Relaxed structures: Fm-3m SrF2(110) on P4/nmm LaCuOSe(100)

3 cells of SrF2(110) on 2 of LaCuOSe(100), with [1-10] along [010]; the film is strained by +1.0% and −1.0% in the plane and +0.1% along its normal. The learned potential PET-MAD placed the film on the substrate, for up to three pairs of terminations. DFT then relaxed up to 6 Å on each side of the interface, with the rest of the substrate held and the rest of the film rigid, and the same atoms of each slab alone.

The interface (18 Cu, 54 F, 18 La, 18 O, 18 Se and 27 Sr atoms), relaxed in r2SCAN+rVV10:
153
Lattice="4.0426 0 0 0 17.4965 0 0 0 50.4" pbc="T T F"
Se 2.026 7.376 7.617
Se 2.026 16.124 7.617
O 0.002 3.959 7.681
O 0.002 12.707 7.681
La 2.023 2.94 7.86
La 2.023 11.688 7.86
Cu 0.007 8.452 8.21
Cu 0.007 17.2 8.21
La 0.001 5.516 9.547
La 0.001 14.265 9.547
O 2.022 4.322 9.646
O 2.022 13.07 9.646
Cu 2.028 8.581 9.804
Cu 2.028 17.329 9.804
Se 0.005 1.455 9.854
Se 0.005 10.203 9.854
O 0.001 4.395 11.696
O 0.001 13.143 11.696
La 2.022 3.161 11.775
Se 2.024 7.193 11.779
Cu 0.005 8.653 11.798
La 2.022 11.91 11.775
Se 2.024 15.941 11.779
Cu 0.005 17.401 11.798
Cu 2.021 0 13.759
Se 0 1.47 13.759
O 2.021 4.374 13.759
La 0 5.61 13.759
Cu 2.021 8.748 13.759
Se 0 10.219 13.759
O 2.021 13.122 13.759
La 0 14.358 13.759
Cu 0 0 15.781
La 2.021 3.139 15.781
O 0 4.374 15.781
Se 2.021 7.278 15.781
Cu 0 8.748 15.781
La 2.021 11.887 15.781
O 0 13.122 15.781
Se 2.021 16.026 15.781
Cu 2.021 0 17.802
Se 0 1.47 17.802
O 2.021 4.374 17.802
La 0 5.61 17.802
Cu 2.021 8.748 17.802
Se 0 10.219 17.802
O 2.021 13.122 17.802
La 0 14.358 17.802
Se 2.022 15.921 19.724
Cu 0.002 17.37 19.678
La 2.019 3.17 19.791
Se 2.022 7.262 19.814
O 4.042 4.404 19.897
Cu 0.001 8.737 19.915
La 2.021 11.909 19.861
O 0 13.142 19.861
Se 4.04 1.459 21.568
Cu 2.019 17.373 21.6
Cu 2.013 8.814 21.686
Se 4.04 10.416 21.939
O 2.021 13.194 21.939
La 4.042 14.369 21.897
O 2.019 4.181 21.986
La 4.04 5.361 22.123
Cu 4.033 8.382 23.138
Cu 0 17.278 23.232
La 2.018 2.596 23.717
Se 2.013 7.327 23.791
Se 2.021 16.301 23.842
O 4.04 3.66 24.074
La 2.021 12.187 24.083
O 4.042 13.286 24.075
F 2.023 10.597 25.967
F 2.021 2.127 26.111
F 2.021 13.385 26.238
Sr 4.042 14.97 26.301
Sr 0.003 9.005 26.437
Sr 4.041 3.644 26.617
F 2.02 4.887 26.639
F 2.021 16.142 26.827
F 2.024 7.955 26.886
F 0.001 10.643 28.285
Sr 2.021 0.426 28.424
F 4.042 1.969 28.388
Sr 2.022 12.113 28.381
F 0.001 13.566 28.352
F 4.042 16.552 28.54
Sr 2.021 6.328 28.617
F 0.001 7.752 28.61
F 0 4.902 28.658
F 2.021 10.707 30.441
F 2.022 13.543 30.44
F 2.021 1.883 30.484
Sr 0 9.233 30.522
Sr 0 15.049 30.471
F 2.021 16.495 30.525
Sr 0 3.346 30.552
F 2.021 4.795 30.592
F 2.022 7.808 30.604
Sr 2.021 0.459 32.554
F 0 1.922 32.554
F 0 4.827 32.554
Sr 2.021 6.291 32.554
F 0 7.754 32.554
F 0 10.66 32.554
Sr 2.021 12.123 32.554
F 0 13.586 32.554
F 0 16.492 32.554
F 2.021 1.911 34.598
Sr 0 3.375 34.597
F 2.021 4.838 34.597
F 2.021 7.744 34.598
Sr 0 9.207 34.597
F 2.021 10.67 34.597
F 2.021 13.576 34.598
Sr 0 15.039 34.597
F 2.021 16.502 34.597
Sr 2.021 0.459 36.641
F 0 1.922 36.641
F 0 4.827 36.641
Sr 2.021 6.291 36.641
F 0 7.754 36.641
F 0 10.66 36.641
Sr 2.021 12.123 36.641
F 0 13.586 36.641
F 0 16.492 36.641
F 2.022 1.908 38.696
Sr 4.042 3.374 38.66
F 2.022 4.84 38.695
F 2.022 7.74 38.696
Sr 4.042 9.206 38.66
F 2.022 10.672 38.695
F 2.022 13.572 38.696
Sr 4.042 15.039 38.66
F 2.022 16.504 38.695
F 0 1.917 40.7
F 0 4.832 40.699
F 0 7.749 40.7
F 0 10.664 40.699
F 0 13.582 40.7
F 0 16.496 40.699
Sr 2.02 0.459 40.792
Sr 2.02 6.291 40.792
Sr 2.02 12.123 40.792
Sr 0.001 3.374 42.606
Sr 0.001 9.206 42.606
Sr 0.001 15.038 42.606
F 2.023 4.742 42.744
F 2.023 10.574 42.744
F 2.023 16.406 42.744
F 2.023 2.005 42.75
F 2.023 7.837 42.75
F 2.023 13.669 42.75

The strained slab of Fm-3m SrF2(110) alone (54 F and 27 Sr atoms), relaxed in r2SCAN+rVV10:
81
Lattice="4.0426 0 0 0 17.4965 0 0 0 30.24" pbc="T T F"
F 2.022 2.016 6.968
F 2.022 4.753 6.974
F 2.022 7.848 6.968
F 2.022 10.585 6.974
F 2.022 13.68 6.968
F 2.022 16.417 6.974
Sr 0 3.385 7.111
Sr 0 9.217 7.111
Sr 0 15.049 7.111
Sr 2.019 0.47 8.925
Sr 2.019 6.302 8.925
Sr 2.019 12.134 8.925
F 0 1.928 9.018
F 0 4.843 9.018
F 0 7.76 9.018
F 0 10.675 9.018
F 0 13.593 9.018
F 0 16.507 9.018
F 2.021 1.918 11.023
F 2.021 4.851 11.023
F 2.021 7.75 11.023
F 2.021 10.683 11.023
F 2.021 13.583 11.023
F 2.021 16.515 11.023
Sr 4.042 3.385 11.056
Sr 4.042 9.217 11.056
Sr 4.042 15.049 11.056
Sr 2.021 0.469 13.077
F 4.042 1.932 13.077
F 4.042 4.838 13.077
Sr 2.021 6.301 13.077
F 4.042 7.764 13.077
F 4.042 10.67 13.077
Sr 2.021 12.133 13.077
F 4.042 13.596 13.077
F 4.042 16.502 13.077
F 2.021 1.922 15.12
Sr 4.042 3.385 15.12
F 2.021 4.848 15.12
F 2.021 7.754 15.12
Sr 4.042 9.217 15.12
F 2.021 10.68 15.12
F 2.021 13.586 15.12
Sr 4.042 15.049 15.12
F 2.021 16.512 15.12
Sr 2.021 0.469 17.163
F 4.042 1.932 17.163
F 4.042 4.838 17.163
Sr 2.021 6.301 17.163
F 4.042 7.764 17.163
F 4.042 10.67 17.163
Sr 2.021 12.133 17.163
F 4.042 13.596 17.163
F 4.042 16.502 17.163
F 2.021 1.918 19.218
Sr 4.041 3.385 19.183
F 2.021 4.85 19.218
F 2.021 7.75 19.218
Sr 4.041 9.217 19.183
F 2.021 10.682 19.218
F 2.021 13.582 19.218
Sr 4.041 15.049 19.183
F 2.021 16.514 19.218
F 4.042 1.927 21.222
F 0 4.842 21.222
F 4.042 7.76 21.222
F 0 10.674 21.222
F 4.042 13.592 21.222
F 0 16.506 21.222
Sr 2.019 0.469 21.315
Sr 2.019 6.301 21.315
Sr 2.019 12.133 21.315
Sr 0 3.384 23.129
Sr 0 9.216 23.129
Sr 0 15.049 23.129
F 2.023 2.015 23.272
F 2.022 4.752 23.266
F 2.023 7.848 23.272
F 2.022 10.584 23.266
F 2.023 13.68 23.272
F 2.022 16.416 23.266
